Relaxed structures from a DFT study of interstitial C near the interface of SiO2 on 4H-SiC(11-20)

They can include metastable forms and reference structures, such as a clean host or a free molecule. Learned potentials proposed many of the starting structures, and made any amorphous part.

A periodic cell (C81H4O57Si106), relaxed in r2SCAN:
248
Lattice="10.6618 0 0 0 10.0772 0 0.455 0.5969 26.1351" pbc="T T T"
C 8.098 2.123 0.51
Si 2.799 0.167 0.599
C 2.818 2.09 0.566
C 4.549 7.09 0.647
C 6.415 9.529 0.608
Si 8.115 0.221 0.704
Si 4.567 5.201 0.703
C 10.046 7.232 0.734
Si 6.34 7.634 0.654
C 1.081 9.525 0.743
Si 1.014 2.645 0.756
Si 6.325 2.735 0.757
C 0.929 4.542 0.768
C 6.333 4.607 0.803
Si 9.917 5.363 0.774
Si 1.171 7.681 0.881
Si 9.014 2.74 2.124
Si 0.121 0.182 2.214
Si 5.442 0.16 2.152
C 5.455 2.049 2.246
C 0.111 2.066 2.247
Si 3.691 2.681 2.163
C 3.681 4.566 2.221
C 7.266 7.119 2.215
Si 3.716 7.726 2.239
Si 9.043 7.782 2.228
C 3.669 9.627 2.168
C 9.01 9.669 2.22
C 9.023 4.631 2.258
Si 1.908 5.175 2.277
Si 7.245 5.235 2.296
C 1.979 7.045 2.365
Si 2.8 0.181 3.717
Si 8.118 0.204 3.747
C 2.783 2.069 3.705
C 8.123 2.098 3.708
C 6.352 9.627 3.718
Si 1.005 2.69 3.777
Si 6.343 2.693 3.772
C 1.014 4.573 3.809
C 6.344 4.584 3.802
Si 4.575 5.218 3.762
Si 9.908 5.223 3.797
C 4.604 7.116 3.766
C 9.914 7.124 3.778
Si 1.035 7.731 3.821
Si 6.372 7.744 3.758
C 1.022 9.62 3.756
C 3.697 9.641 5.247
Si 0.11 0.179 5.297
Si 5.456 0.184 5.277
C 0.11 2.065 5.3
C 5.458 2.074 5.311
Si 3.665 2.695 5.255
Si 9.009 2.699 5.278
C 3.682 4.57 5.282
C 9.014 4.588 5.322
Si 1.91 5.209 5.333
Si 7.243 5.218 5.322
C 7.252 7.115 5.304
Si 3.697 7.74 5.317
Si 9.021 7.741 5.311
C 8.995 9.629 5.29
C 1.923 7.11 5.352
Si 2.766 0.195 6.782
Si 8.127 0.167 6.841
C 2.755 2.115 6.762
C 8.136 2.059 6.834
Si 0.998 2.694 6.831
Si 6.37 2.691 6.842
Si 4.602 5.124 6.809
C 4.636 6.982 6.78
Si 6.362 7.714 6.847
C 0.977 9.641 6.842
C 0.998 4.568 6.855
C 6.379 4.559 6.858
Si 9.899 5.221 6.856
C 9.91 7.116 6.851
Si 1.038 7.74 6.875
C 6.328 9.617 6.852
C 3.406 8.897 7.886
Si 5.547 0.26 8.423
C 5.497 2.123 8.399
C 10.793 2.072 8.408
Si 3.663 2.639 8.35
Si 9.017 2.687 8.387
C 3.687 4.557 8.39
C 9.021 4.578 8.397
Si 1.866 5.126 8.409
Si 7.248 5.2 8.399
C 1.843 6.988 8.419
C 7.252 7.097 8.387
Si 3.692 7.265 8.365
Si 9.028 7.73 8.391
C 9.014 9.617 8.392
C 3.711 10.116 8.447
Si 10.792 10.26 8.388
C 8.13 2.056 9.937
Si 9.908 5.208 9.935
C 4.609 7.023 9.943
C 9.919 7.106 9.935
Si 1.035 7.711 9.947
Si 6.367 7.711 9.919
C 1.038 9.618 9.934
C 6.356 9.606 9.943
Si 8.139 10.237 9.937
Si 2.782 0.258 10.029
C 2.771 2.118 9.95
Si 0.993 2.691 9.973
Si 6.364 2.695 9.957
C 1.009 4.557 9.972
C 6.378 4.567 9.953
Si 4.599 5.14 9.964
Si 3.7 7.696 11.441
C 5.446 2.064 11.495
C 10.771 2.065 11.535
Si 3.669 2.688 11.474
Si 9.005 2.683 11.48
C 3.696 4.553 11.498
C 9.035 4.574 11.473
Si 1.927 5.197 11.496
Si 7.261 5.206 11.486
C 1.929 7.092 11.478
C 7.279 7.102 11.458
Si 9.051 7.729 11.476
C 3.683 9.591 11.492
C 9.015 9.613 11.474
Si 5.448 10.248 11.479
Si 10.789 10.245 11.492
C 2.738 2.021 12.947
C 4.649 7.034 12.921
C 8.085 2.041 13.012
C 6.38 4.565 13.04
Si 4.601 5.158 13.033
Si 9.951 5.223 12.989
C 9.955 7.105 13.021
Si 1.075 7.734 13.033
Si 6.385 7.735 12.972
C 1.002 9.609 13.032
C 6.309 9.626 13.011
Si 2.768 10.22 13.034
Si 8.088 10.221 13.008
Si 1.019 2.714 13.085
Si 6.332 2.682 13.059
C 1.082 4.612 13.071
Si 3.859 7.672 14.424
Si 3.57 2.586 14.471
Si 8.974 2.724 14.461
C 9.038 4.603 14.498
Si 7.289 5.293 14.518
C 7.264 7.153 14.518
Si 9.023 7.694 14.547
C 3.724 9.513 14.52
C 8.99 9.55 14.489
Si 10.698 10.209 14.534
C 5.359 2.032 14.59
C 10.718 2.028 14.608
C 3.726 4.492 14.614
Si 1.993 5.317 14.623
C 2.076 7.198 14.554
Si 5.454 10.214 14.609
H 8.497 9.926 15.394
H 2.873 2.076 15.667
O 0.96 5.044 15.85
O 4.763 7.248 15.756
O 3.068 9.458 15.849
O 5.472 2.689 15.904
O 6.439 5 15.882
Si 10.015 5.304 15.938
O 9.702 6.915 15.873
O 0.567 9.46 15.886
O 6.205 9.454 15.862
O 8.443 2.332 15.98
O 0.332 2.42 16.017
Si 4.989 4.282 16.014
Si 6.299 7.805 15.993
Si 1.783 8.394 15.987
Si 9.674 2.793 16.964
O 9.596 4.414 17.241
O 4.351 4.62 17.445
O 6.948 7.464 17.444
O 1.645 7.584 17.366
O 9.665 2.046 18.359
Si 7.168 8.109 18.929
Si 4.552 4.276 19.003
Si 1.725 7.78 18.965
O 8.609 8.866 18.98
O 5.857 9.042 19.145
O 3.305 8.026 19.22
O 3.989 2.81 19.293
O 6.122 4.309 19.361
O 0.63 8.911 19.365
O 3.717 10.424 19.614
Si 9.308 2.098 19.931
O 3.754 5.321 19.915
O 1.396 6.46 19.852
Si 4.407 9.013 19.855
Si 9.833 9.197 20.013
Si 3.296 1.733 20.244
O 1.702 1.974 20.246
O 7.756 2.434 20.173
O 7.199 7.072 20.161
O 9.685 0.648 20.487
O 10.165 3.198 20.739
Si 6.871 3.685 20.656
Si 2.465 5.694 20.81
Si 0.99 2.963 21.309
O 7.74 4.851 21.34
O 1.753 4.382 21.405
O 9.719 8.378 21.391
O 4.598 8.636 21.413
Si 7.174 6.336 21.602
O 5.789 3.243 21.748
O 3.709 1.768 21.803
O 3.013 6.606 22.036
O 5.653 6.342 22.168
Si 4.41 7.358 22.388
Si 4.992 2.2 22.666
O 1.009 2.285 22.789
O 8.105 6.989 22.75
Si 8.984 8.343 22.822
O 5.9 0.919 22.977
O 7.99 9.574 23.125
Si 7.192 0.661 23.915
O 8.074 2.028 23.917
O 4.417 7.891 23.908
O 4.529 2.899 24.033
O 10.037 3.776 24.034
O 10.132 8.276 23.966
Si 0.853 3.134 24.156
O 2.218 4.026 24.327
O 7.589 4.566 24.425
Si 8.64 3.307 24.735
Si 3.632 3.675 25.11
Si 3.961 8.359 25.372
Si 10.3 8.985 25.402
O 6.472 10.475 25.374
O 4.315 5.104 25.515
Si 7.766 5.802 25.494
O 7.45 7.427 25.459
O 0.964 9.961 25.517
O 3.864 9.998 25.458
O 9.145 10.12 25.516
O 0.752 2.458 25.628
H 6.009 2.891 25.729
O 9.377 5.657 25.67
O 2.472 7.75 25.698
H 1.911 5.537 26.033

A periodic cell (C81H4O57Si106, net moment 2 μB), relaxed in r2SCAN:
248
Lattice="10.6618 0 0 0 10.0772 0 0.455 0.5969 26.1351" pbc="T T T"
C 8.119 2.139 0.498
Si 2.823 0.183 0.566
C 2.837 2.106 0.555
C 4.569 7.105 0.639
Si 6.361 7.65 0.643
C 6.44 9.544 0.589
Si 8.139 0.237 0.686
Si 1.034 2.661 0.748
Si 6.346 2.751 0.744
Si 4.586 5.217 0.694
C 10.066 7.247 0.724
C 1.105 9.54 0.724
C 0.948 4.557 0.76
C 6.351 4.623 0.792
Si 9.935 5.378 0.765
Si 1.191 7.696 0.869
Si 5.47 0.178 2.125
Si 9.035 2.755 2.113
C 3.698 9.644 2.123
Si 0.143 0.197 2.193
C 0.133 2.081 2.239
C 5.477 2.066 2.232
Si 3.714 2.701 2.15
C 3.701 4.584 2.216
C 9.04 4.646 2.249
C 7.284 7.133 2.204
Si 3.736 7.742 2.228
Si 9.061 7.796 2.216
C 9.034 9.684 2.2
Si 1.926 5.19 2.27
Si 7.262 5.25 2.287
C 1.998 7.061 2.355
Si 2.824 0.195 3.655
Si 8.154 0.221 3.73
C 2.811 2.091 3.696
C 8.147 2.114 3.698
Si 6.393 7.762 3.748
C 1.053 9.634 3.729
C 6.383 9.646 3.688
Si 1.027 2.705 3.769
Si 6.365 2.71 3.76
C 1.029 4.587 3.802
C 6.361 4.6 3.793
Si 4.593 5.238 3.76
Si 9.921 5.238 3.79
C 4.624 7.133 3.764
C 9.927 7.138 3.769
Si 1.05 7.744 3.808
Si 5.495 0.197 5.242
Si 3.698 2.74 5.245
C 3.711 9.641 5.163
Si 0.161 0.183 5.281
C 0.138 2.074 5.296
C 5.477 2.093 5.3
Si 9.032 2.717 5.269
C 3.701 4.619 5.295
C 9.025 4.606 5.316
Si 1.917 5.225 5.33
Si 7.25 5.241 5.317
C 1.926 7.121 5.342
C 7.256 7.133 5.3
Si 3.701 7.755 5.304
Si 9.035 7.755 5.305
C 9.06 9.642 5.264
Si 2.786 0.3 6.606
Si 8.195 0.188 6.802
C 8.155 2.086 6.817
C 2.773 2.159 6.753
Si 1.002 2.718 6.834
Si 6.384 2.736 6.83
Si 6.363 7.751 6.848
C 1.064 9.634 6.848
C 6.451 9.636 6.761
C 1.006 4.585 6.855
C 6.364 4.614 6.85
Si 4.578 5.212 6.856
Si 9.905 5.231 6.858
C 4.565 7.132 6.877
C 9.913 7.129 6.852
Si 1.043 7.731 6.876
C 3.952 10.038 7.904
Si 5.66 0.29 8.285
C 5.54 2.15 8.384
C 10.802 2.07 8.399
Si 3.693 2.621 8.359
Si 9.023 2.692 8.384
C 3.682 4.542 8.403
C 9.019 4.582 8.393
Si 1.88 5.147 8.415
Si 7.243 5.217 8.403
C 1.846 7.014 8.422
C 7.243 7.113 8.387
Si 9.021 7.736 8.395
C 9.027 9.626 8.38
Si 0.149 10.255 8.407
Si 3.637 7.506 8.485
C 3.416 9.233 8.878
C 2.783 2.001 9.923
C 8.133 2.057 9.934
Si 9.899 5.195 9.94
C 9.889 7.089 9.944
Si 6.341 7.716 9.922
C 6.313 9.62 9.901
Si 8.119 10.239 9.933
Si 1.006 2.662 9.969
Si 6.371 2.702 9.956
C 1.011 4.542 9.969
C 6.373 4.57 9.954
Si 4.586 5.135 9.969
C 4.598 6.999 9.985
Si 0.993 7.702 9.963
C 0.909 9.601 10.013
Si 2.659 10.2 10.167
C 5.439 2.056 11.489
C 10.758 2.061 11.54
Si 3.655 2.646 11.464
Si 8.994 2.68 11.485
C 3.677 4.521 11.496
C 9.019 4.569 11.478
Si 1.914 5.184 11.501
Si 7.243 5.205 11.489
C 1.907 7.083 11.49
C 7.252 7.102 11.465
Si 3.688 7.68 11.489
Si 9.02 7.722 11.486
C 8.952 9.606 11.495
Si 5.413 10.243 11.477
Si 10.713 10.241 11.537
C 3.654 9.576 11.615
C 2.718 2.011 12.955
C 8.067 2.032 13.016
C 6.362 4.555 13.041
Si 4.579 5.134 13.04
Si 9.933 5.216 12.995
C 4.625 7.01 12.958
C 9.93 7.098 13.029
Si 1.049 7.726 13.047
Si 6.356 7.724 12.983
C 6.271 9.615 13.019
Si 8.045 10.211 13.027
Si 1.001 2.706 13.094
Si 6.315 2.672 13.06
C 1.064 4.604 13.076
C 0.962 9.601 13.06
Si 2.733 10.212 13.111
Si 3.551 2.577 14.476
Si 8.954 2.715 14.467
C 9.019 4.594 14.503
Si 7.269 5.282 14.52
C 7.242 7.141 14.524
Si 3.835 7.661 14.457
C 8.958 9.541 14.508
C 5.34 2.022 14.592
C 10.697 2.018 14.617
C 3.705 4.478 14.622
Si 1.972 5.306 14.63
C 2.049 7.187 14.572
Si 8.998 7.685 14.556
C 3.684 9.505 14.59
Si 5.42 10.203 14.624
Si 10.666 10.198 14.558
H 8.46 9.91 15.413
H 2.855 2.055 15.669
O 4.748 7.23 15.781
O 5.45 2.677 15.909
O 0.939 5.029 15.856
O 6.422 4.985 15.885
Si 9.994 5.295 15.944
O 9.683 6.906 15.879
O 3.062 9.409 15.931
O 6.188 9.441 15.868
O 0.551 9.453 15.905
O 8.424 2.324 15.988
O 0.313 2.413 16.024
Si 4.971 4.271 16.017
Si 6.283 7.793 16.002
Si 1.754 8.371 16.016
Si 9.656 2.787 16.969
O 9.574 4.407 17.248
O 4.336 4.613 17.449
O 1.597 7.547 17.386
O 6.948 7.455 17.448
O 9.657 2.038 18.365
Si 7.168 8.11 18.927
Si 4.546 4.278 19.007
Si 1.712 7.776 18.977
O 8.607 8.872 18.975
O 5.853 9.038 19.139
O 3.296 8.026 19.205
O 3.999 2.808 19.303
O 6.118 4.325 19.361
O 0.631 8.923 19.37
O 3.714 10.421 19.617
Si 4.401 9.007 19.845
Si 9.301 2.096 19.936
O 3.741 5.321 19.915
O 1.386 6.472 19.887
Si 9.829 9.201 20.01
Si 3.299 1.73 20.248
O 1.706 1.974 20.248
O 7.75 2.439 20.173
O 7.207 7.081 20.165
O 9.674 0.647 20.497
O 10.164 3.193 20.744
Si 6.87 3.696 20.651
Si 2.462 5.692 20.824
Si 0.99 2.959 21.311
O 7.75 4.855 21.334
O 1.749 4.378 21.414
O 9.721 8.37 21.382
O 4.593 8.624 21.402
Si 7.184 6.338 21.601
O 5.786 3.26 21.743
O 3.714 1.767 21.807
O 3.022 6.593 22.053
O 5.662 6.336 22.165
Si 4.419 7.351 22.384
Si 5 2.208 22.66
O 1.017 2.281 22.792
O 8.111 6.992 22.754
Si 8.993 8.344 22.817
O 5.919 0.932 22.963
O 8.005 9.582 23.115
Si 7.21 0.674 23.9
O 8.094 2.04 23.904
O 4.441 7.891 23.901
O 4.544 2.906 24.03
O 10.056 3.791 24.028
O 10.145 8.28 23.957
Si 0.869 3.142 24.151
O 2.233 4.037 24.318
O 7.607 4.579 24.417
Si 8.658 3.32 24.723
Si 3.649 3.69 25.101
O 7.469 7.442 25.449
Si 3.98 8.37 25.359
Si 10.319 8.996 25.387
O 3.878 10.011 25.423
O 6.492 10.486 25.357
O 4.332 5.118 25.508
Si 7.785 5.817 25.482
O 0.986 9.971 25.498
O 9.17 10.137 25.499
O 0.769 2.471 25.625
H 6.03 2.905 25.718
O 9.395 5.673 25.661
O 2.493 7.76 25.689
H 1.929 5.553 26.025

A periodic cell (C81H4O57Si106, charge +1, net moment 1 μB), relaxed in r2SCAN:
248
Lattice="10.6618 0 0 0 10.0772 0 0.455 0.5969 26.1351" pbc="T T T"
C 8.111 2.132 0.499
Si 2.813 0.176 0.56
C 2.831 2.098 0.556
C 4.559 7.097 0.636
Si 6.351 7.643 0.637
C 6.43 9.537 0.586
Si 8.128 0.231 0.682
Si 1.027 2.653 0.741
Si 6.34 2.745 0.739
Si 4.579 5.208 0.688
C 10.057 7.24 0.723
C 1.095 9.532 0.721
C 0.939 4.55 0.757
C 6.344 4.616 0.79
Si 9.927 5.371 0.758
Si 1.182 7.688 0.862
Si 5.461 0.172 2.119
Si 3.707 2.692 2.146
Si 9.028 2.749 2.106
C 3.689 9.634 2.122
Si 0.131 0.191 2.185
C 0.127 2.074 2.238
C 5.471 2.059 2.234
C 3.692 4.574 2.215
C 9.033 4.639 2.247
C 7.274 7.127 2.204
Si 3.726 7.731 2.217
Si 9.051 7.79 2.209
C 9.023 9.677 2.202
Si 1.917 5.181 2.263
Si 7.255 5.244 2.28
C 1.988 7.052 2.353
Si 2.81 0.187 3.641
Si 8.143 0.216 3.726
C 2.804 2.08 3.704
C 8.143 2.108 3.701
Si 6.383 7.754 3.742
C 1.039 9.626 3.728
C 6.373 9.638 3.691
Si 1.019 2.697 3.764
Si 6.362 2.705 3.754
C 1.02 4.578 3.799
C 6.355 4.594 3.794
Si 4.585 5.223 3.752
Si 9.912 5.231 3.784
C 4.616 7.119 3.758
C 9.914 7.133 3.77
Si 1.037 7.735 3.798
Si 5.488 0.196 5.233
Si 3.7 2.722 5.246
C 3.708 9.625 5.15
Si 0.143 0.177 5.271
C 0.136 2.066 5.303
C 5.476 2.088 5.303
Si 9.026 2.714 5.267
C 3.692 4.602 5.298
C 9.018 4.601 5.317
Si 1.909 5.214 5.321
Si 7.244 5.239 5.313
C 1.917 7.111 5.336
C 7.241 7.133 5.305
Si 3.691 7.736 5.281
Si 9.021 7.748 5.301
C 9.036 9.638 5.273
Si 2.768 0.256 6.563
Si 8.181 0.192 6.812
C 2.791 2.114 6.786
C 8.149 2.087 6.825
Si 1.002 2.701 6.841
Si 6.382 2.741 6.828
Si 4.574 5.206 6.845
C 9.902 7.122 6.85
C 1.054 9.621 6.839
C 6.407 9.642 6.789
C 1.007 4.572 6.854
C 6.36 4.617 6.854
Si 9.899 5.222 6.854
C 4.553 7.127 6.864
Si 1.022 7.719 6.858
Si 6.353 7.748 6.851
C 3.94 9.992 7.915
Si 5.674 0.332 8.328
C 10.804 2.071 8.407
C 5.531 2.17 8.398
Si 3.695 2.655 8.376
Si 9.022 2.7 8.389
C 3.678 4.561 8.403
C 9.018 4.588 8.397
Si 1.869 5.145 8.411
Si 7.244 5.226 8.403
C 1.825 7.017 8.413
C 7.239 7.122 8.389
Si 3.604 7.468 8.444
Si 9.021 7.739 8.395
C 9.029 9.631 8.385
Si 0.153 10.261 8.4
C 3.419 9.246 8.864
C 2.798 2.022 9.936
C 8.136 2.073 9.94
Si 9.9 5.204 9.944
C 9.892 7.1 9.945
Si 6.35 7.734 9.924
C 6.32 9.641 9.916
Si 8.133 10.256 9.941
Si 1.008 2.674 9.976
Si 6.375 2.725 9.973
C 1.015 4.552 9.971
C 6.37 4.595 9.958
Si 4.584 5.162 9.968
C 4.584 7.053 9.963
Si 0.996 7.704 9.968
C 0.957 9.607 9.991
Si 2.694 10.24 10.216
C 5.45 2.077 11.502
C 10.77 2.074 11.543
Si 3.67 2.674 11.482
Si 9.002 2.695 11.494
C 3.686 4.55 11.497
C 9.024 4.583 11.482
Si 1.918 5.198 11.509
Si 7.249 5.222 11.497
C 1.913 7.097 11.49
C 7.255 7.12 11.465
Si 3.691 7.694 11.501
Si 9.028 7.733 11.491
C 8.976 9.62 11.491
Si 5.436 10.266 11.503
Si 10.738 10.256 11.538
C 3.678 9.591 11.63
C 2.731 2.031 12.962
C 8.081 2.048 13.022
C 6.372 4.573 13.047
Si 9.941 5.231 13.004
C 4.636 7.028 12.957
C 9.938 7.114 13.031
Si 6.369 7.741 12.993
C 6.292 9.633 13.03
Si 8.067 10.229 13.036
Si 1.012 2.723 13.104
Si 6.33 2.692 13.076
C 1.072 4.619 13.08
Si 4.59 5.152 13.051
Si 1.057 7.739 13.056
C 0.978 9.617 13.059
Si 2.746 10.233 13.129
Si 3.564 2.595 14.49
Si 8.967 2.732 14.477
C 9.029 4.61 14.508
Si 7.281 5.298 14.531
C 7.253 7.157 14.529
Si 3.845 7.676 14.463
C 8.974 9.556 14.513
C 5.354 2.039 14.604
C 10.71 2.034 14.623
C 3.716 4.495 14.628
Si 1.982 5.322 14.64
C 2.06 7.203 14.573
Si 9.009 7.699 14.566
C 3.7 9.52 14.598
Si 5.437 10.22 14.641
Si 10.68 10.215 14.566
H 8.476 9.927 15.417
H 2.862 2.067 15.676
O 4.759 7.24 15.779
O 5.453 2.693 15.919
O 0.948 5.042 15.859
O 6.432 4.997 15.89
O 9.696 6.92 15.882
O 3.08 9.418 15.935
O 0.571 9.471 15.905
O 6.202 9.453 15.877
O 8.434 2.337 15.991
O 0.323 2.428 16.028
Si 4.979 4.289 16.034
Si 10.005 5.308 15.956
Si 6.293 7.804 16.015
Si 1.767 8.382 16.028
Si 9.665 2.796 16.982
O 9.582 4.417 17.253
O 1.604 7.552 17.387
O 4.337 4.63 17.457
O 6.954 7.457 17.453
O 9.664 2.04 18.369
Si 7.168 8.115 18.937
Si 4.543 4.271 19.014
Si 1.715 7.771 18.985
O 8.607 8.873 18.976
O 5.849 9.04 19.136
O 3.3 8.012 19.208
O 4.005 2.792 19.282
O 6.115 4.322 19.363
O 0.632 8.917 19.372
O 3.697 10.41 19.619
Si 4.399 9.003 19.847
Si 9.3 2.092 19.942
O 3.731 5.299 19.93
O 1.383 6.463 19.885
Si 9.83 9.197 20.013
Si 3.294 1.728 20.237
O 1.703 1.987 20.237
O 7.748 2.433 20.166
O 7.203 7.084 20.171
O 9.677 0.644 20.5
Si 6.871 3.69 20.651
O 10.157 3.191 20.752
Si 2.452 5.685 20.832
Si 0.985 2.957 21.312
O 7.751 4.85 21.331
O 1.734 4.38 21.433
O 9.714 8.363 21.383
O 4.599 8.619 21.403
Si 7.18 6.331 21.602
O 5.792 3.253 21.748
O 3.709 1.774 21.796
O 3.016 6.594 22.054
O 5.658 6.325 22.166
Si 4.418 7.344 22.381
Si 4.994 2.202 22.653
O 1.013 2.268 22.79
O 8.104 6.982 22.76
Si 8.985 8.334 22.814
O 5.904 0.92 22.961
O 7.997 9.571 23.12
Si 7.196 0.663 23.893
O 8.081 2.029 23.906
O 4.441 7.883 23.901
O 4.539 2.894 24.03
O 10.049 3.78 24.029
O 10.138 8.27 23.956
Si 0.862 3.128 24.146
O 2.223 4.026 24.324
O 7.596 4.568 24.416
Si 8.649 3.31 24.715
Si 3.643 3.681 25.094
O 7.461 7.435 25.45
Si 3.972 8.362 25.351
Si 10.311 8.988 25.381
O 3.87 10.002 25.423
O 6.481 10.479 25.358
O 4.324 5.109 25.507
Si 7.777 5.81 25.474
O 0.98 9.959 25.497
O 9.165 10.13 25.503
O 0.761 2.458 25.624
H 6.02 2.892 25.719
O 9.386 5.665 25.658
O 2.486 7.75 25.688
H 1.92 5.544 26.021

A periodic cell (C81H4O57Si106, charge -1, net moment 1 μB), relaxed in r2SCAN:
248
Lattice="10.6618 0 0 0 10.0772 0 0.455 0.5969 26.1351" pbc="T T T"
C 8.123 2.103 0.503
Si 2.828 0.143 0.578
C 2.841 2.067 0.564
C 4.574 7.066 0.632
Si 6.367 7.611 0.643
C 6.444 9.508 0.589
Si 8.143 0.199 0.692
Si 4.59 5.177 0.701
C 10.071 7.209 0.72
C 1.109 9.502 0.729
Si 1.038 2.623 0.76
Si 6.349 2.713 0.754
C 0.952 4.518 0.763
C 6.356 4.584 0.797
Si 9.94 5.339 0.773
Si 1.197 7.657 0.869
Si 5.475 0.135 2.132
Si 9.04 2.718 2.127
C 3.703 9.603 2.128
Si 0.151 0.158 2.206
C 0.138 2.043 2.247
C 5.482 2.025 2.237
Si 3.717 2.657 2.169
C 3.704 4.54 2.217
C 7.293 7.093 2.197
Si 3.744 7.699 2.227
Si 9.069 7.758 2.219
C 9.041 9.646 2.201
C 9.046 4.608 2.253
Si 1.932 5.151 2.277
Si 7.267 5.211 2.296
C 2.005 7.021 2.35
Si 2.832 0.15 3.675
Si 8.161 0.181 3.739
C 2.812 2.042 3.712
C 8.154 2.076 3.705
C 4.634 7.081 3.745
Si 6.401 7.716 3.747
C 1.059 9.597 3.736
C 6.392 9.601 3.684
Si 1.033 2.668 3.784
Si 6.369 2.668 3.772
C 1.035 4.55 3.803
C 6.367 4.557 3.797
Si 4.595 5.184 3.77
Si 9.93 5.203 3.797
C 9.939 7.104 3.765
Si 1.062 7.708 3.811
Si 5.5 0.151 5.245
C 3.725 9.595 5.165
Si 0.175 0.156 5.3
C 0.148 2.047 5.313
C 5.482 2.045 5.3
Si 3.698 2.666 5.279
Si 9.038 2.686 5.285
C 3.697 4.544 5.294
C 9.037 4.573 5.319
Si 1.928 5.191 5.335
Si 7.258 5.196 5.328
C 1.94 7.089 5.334
C 7.278 7.089 5.287
Si 3.73 7.7 5.3
Si 9.046 7.725 5.304
C 9.068 9.615 5.268
Si 2.846 0.163 6.694
Si 8.188 0.164 6.808
C 2.8 2.052 6.82
C 8.151 2.059 6.829
Si 4.595 5.167 6.838
C 4.613 7.016 6.805
C 9.923 7.11 6.847
Si 6.363 7.708 6.824
C 6.452 9.604 6.751
Si 1.027 2.681 6.859
Si 6.367 2.674 6.85
C 1.027 4.561 6.861
C 6.376 4.551 6.858
Si 9.92 5.212 6.86
Si 1.05 7.722 6.868
C 1.058 9.618 6.861
C 3.957 9.516 7.906
Si 5.561 10.246 8.276
Si 10.805 0.193 8.426
C 5.472 2.057 8.394
C 10.797 2.086 8.417
Si 3.674 2.647 8.395
Si 9.018 2.698 8.39
C 3.69 4.549 8.394
C 9.023 4.588 8.395
Si 1.91 5.204 8.4
Si 7.244 5.211 8.397
C 1.899 7.078 8.383
C 7.252 7.109 8.377
Si 3.695 7.715 8.383
Si 9.027 7.741 8.388
C 9.021 9.631 8.386
C 3.274 9.352 9.145
C 8.115 2.078 9.936
Si 6.337 2.695 9.944
C 6.36 4.575 9.941
Si 4.585 5.206 9.935
Si 9.902 5.246 9.931
C 4.61 7.076 9.919
C 9.912 7.136 9.934
Si 6.347 7.736 9.908
Si 1.043 7.781 9.933
C 6.303 9.633 9.916
Si 8.096 10.258 9.932
C 2.747 2.13 9.978
Si 0.981 2.74 9.982
C 1.009 4.615 9.958
C 0.859 9.673 10.057
Si 2.582 0.301 10.297
Si 3.681 7.777 11.417
C 5.42 2.103 11.499
Si 3.645 2.736 11.489
Si 8.973 2.725 11.483
C 3.682 4.606 11.491
C 9.013 4.613 11.47
Si 7.235 5.236 11.473
Si 1.915 5.258 11.489
C 7.255 7.131 11.456
C 1.912 7.15 11.476
Si 9.023 7.764 11.471
C 8.922 9.648 11.511
Si 5.389 10.288 11.486
C 10.736 2.121 11.555
Si 10.672 10.297 11.558
C 3.633 9.664 11.69
C 4.616 7.088 12.925
C 2.702 2.083 12.98
C 8.051 2.082 13.023
C 6.353 4.607 13.038
Si 4.577 5.216 13.025
Si 9.928 5.269 12.984
C 9.93 7.151 13.022
Si 1.049 7.789 13.029
Si 6.351 7.775 12.964
C 6.258 9.666 13.031
Si 8.026 10.258 13.035
Si 6.3 2.723 13.058
Si 0.986 2.77 13.099
C 1.06 4.666 13.069
C 0.945 9.664 13.077
Si 2.716 10.28 13.163
Si 3.829 7.726 14.43
Si 3.542 2.647 14.488
Si 8.941 2.768 14.466
C 9.014 4.647 14.498
Si 7.264 5.337 14.509
C 7.239 7.194 14.512
Si 8.995 7.737 14.543
C 8.948 9.594 14.52
C 5.328 2.077 14.596
C 10.684 2.072 14.625
C 3.704 4.548 14.62
Si 1.967 5.369 14.618
C 2.044 7.247 14.562
C 3.665 9.567 14.634
Si 10.655 10.25 14.57
Si 5.407 10.255 14.63
H 8.444 9.949 15.426
H 2.859 2.141 15.696
O 0.935 5.085 15.847
O 4.744 7.276 15.756
O 5.451 2.742 15.909
O 6.423 5.047 15.884
Si 9.99 5.349 15.933
O 9.676 6.96 15.875
O 0.555 9.507 15.916
O 6.18 9.491 15.875
O 8.412 2.386 15.995
O 0.303 2.469 16.035
Si 4.97 4.336 16.007
Si 6.276 7.84 15.982
Si 1.752 8.414 16.015
O 3.072 9.436 15.986
Si 9.646 2.848 16.969
O 9.573 4.468 17.248
O 6.931 7.495 17.437
O 1.587 7.569 17.378
O 4.34 4.654 17.453
O 9.646 2.095 18.366
Si 7.161 8.132 18.916
Si 4.547 4.267 18.996
Si 1.717 7.772 18.966
O 8.606 8.885 18.974
O 3.307 7.997 19.204
O 5.849 9.064 19.154
O 4.029 2.778 19.264
O 6.115 4.321 19.366
O 0.64 8.919 19.377
O 3.658 10.4 19.609
Si 4.389 9.007 19.841
Si 9.299 2.109 19.936
O 3.724 5.27 19.934
O 1.386 6.462 19.87
Si 9.835 9.206 20.004
O 7.204 7.087 20.143
Si 3.299 1.732 20.226
O 1.713 2.02 20.233
O 7.746 2.432 20.187
O 9.691 0.657 20.476
Si 6.866 3.693 20.656
O 10.155 3.195 20.766
Si 2.45 5.687 20.825
Si 0.985 2.968 21.322
O 7.748 4.859 21.32
O 1.717 4.399 21.446
O 9.724 8.38 21.378
O 4.581 8.635 21.402
Si 7.181 6.343 21.579
O 3.728 1.762 21.781
O 5.79 3.261 21.758
O 3.016 6.602 22.04
O 5.657 6.341 22.136
Si 4.415 7.354 22.376
Si 5.003 2.193 22.657
O 8.11 6.989 22.732
O 1.029 2.263 22.789
Si 8.995 8.336 22.813
O 5.923 0.917 22.955
O 8.005 9.57 23.109
Si 7.209 0.655 23.902
O 8.095 2.018 23.906
O 4.445 7.874 23.896
O 4.536 2.868 24.032
O 10.062 3.755 24.03
O 10.146 8.259 23.952
Si 0.876 3.111 24.159
O 2.24 4.004 24.325
O 7.615 4.55 24.416
Si 8.664 3.291 24.735
Si 3.652 3.652 25.116
O 7.474 7.404 25.444
Si 3.985 8.338 25.363
Si 10.322 8.963 25.392
O 3.882 9.978 25.427
O 6.494 10.455 25.355
O 4.34 5.08 25.508
Si 7.79 5.78 25.493
O 0.988 9.939 25.501
O 9.171 10.103 25.498
O 0.775 2.436 25.628
H 6.037 2.872 25.721
O 9.4 5.633 25.666
O 2.496 7.727 25.682
H 1.934 5.513 26.029
